Relaxed point defects in TaPt5Al (P4/mmm)

Each is one defect in a periodic cell, named by the atoms that it adds and removes. Nearby atoms may have rearranged, and its site needn't be the most stable one. Unless it was free, the lattice is the bulk crystal's, which may come from another functional.

One Pt vacancy (Al8Pt39Ta8), relaxed in r2SCAN:
55
Lattice="0 -8.0025 6.9187 -8.0025 0 6.9187 -16.0051 -16.0051 13.8373" pbc="T T T"
Al -2.001 -2.001 3.459
Pt -1.999 -4.005 4.993
Pt -4.005 -1.999 4.993
Pt -6.002 -6.002 6.919
Pt -7.999 -10.004 8.845
Pt -4.005 -10.004 8.845
Pt -10.004 -7.999 8.845
Pt -6.002 -8.001 8.84
Pt -8.001 -6.002 8.84
Pt -10.004 -4.005 8.845
Al -10.003 -10.003 10.378
Al -6.002 -10.003 10.378
Al -10.003 -6.002 10.378
Pt -10.004 -12.007 11.911
Pt -6.002 -12.005 11.916
Pt -12.007 -10.004 11.911
Pt -7.999 -10.002 11.911
Pt -10.002 -7.999 11.911
Pt -12.005 -6.002 11.916
Pt -6.002 -7.969 11.978
Pt -7.969 -6.002 11.978
Ta -15.987 -15.987 13.837
Ta -12.021 -15.987 13.837
Pt -10.005 -14.004 13.837
Ta -15.987 -12.021 13.837
Ta -12.021 -12.021 13.837
Ta -8.006 -12.001 13.837
Pt -14.004 -10.005 13.837
Pt -10.003 -10.003 13.837
Ta -12.001 -8.006 13.837
Pt -14.004 -15.971 15.696
Pt -15.971 -14.004 15.696
Pt -12.038 -14.004 15.696
Pt -14.004 -12.038 15.696
Pt -16.002 -18.004 15.763
Pt -12.007 -18.004 15.763
Pt -18.004 -16.002 15.763
Pt -18.004 -12.007 15.763
Al -14.004 -18.006 17.297
Al -18.006 -14.004 17.297
Al -14.004 -14.004 17.277
Pt -16.002 -18.007 18.83
Pt -18.007 -16.002 18.83
Pt -14.004 -16.003 18.835
Pt -16.003 -14.004 18.835
Pt -14.004 -20.04 18.897
Pt -20.04 -14.004 18.897
Pt -18.003 -22.007 20.756
Ta -20.003 -20.003 20.756
Pt -22.007 -18.003 20.756
Pt -18.006 -18.006 20.756
Ta -16.008 -16.008 20.756
Pt -20.008 -22.007 22.677
Pt -22.007 -20.008 22.677
Al -22.007 -22.007 24.235
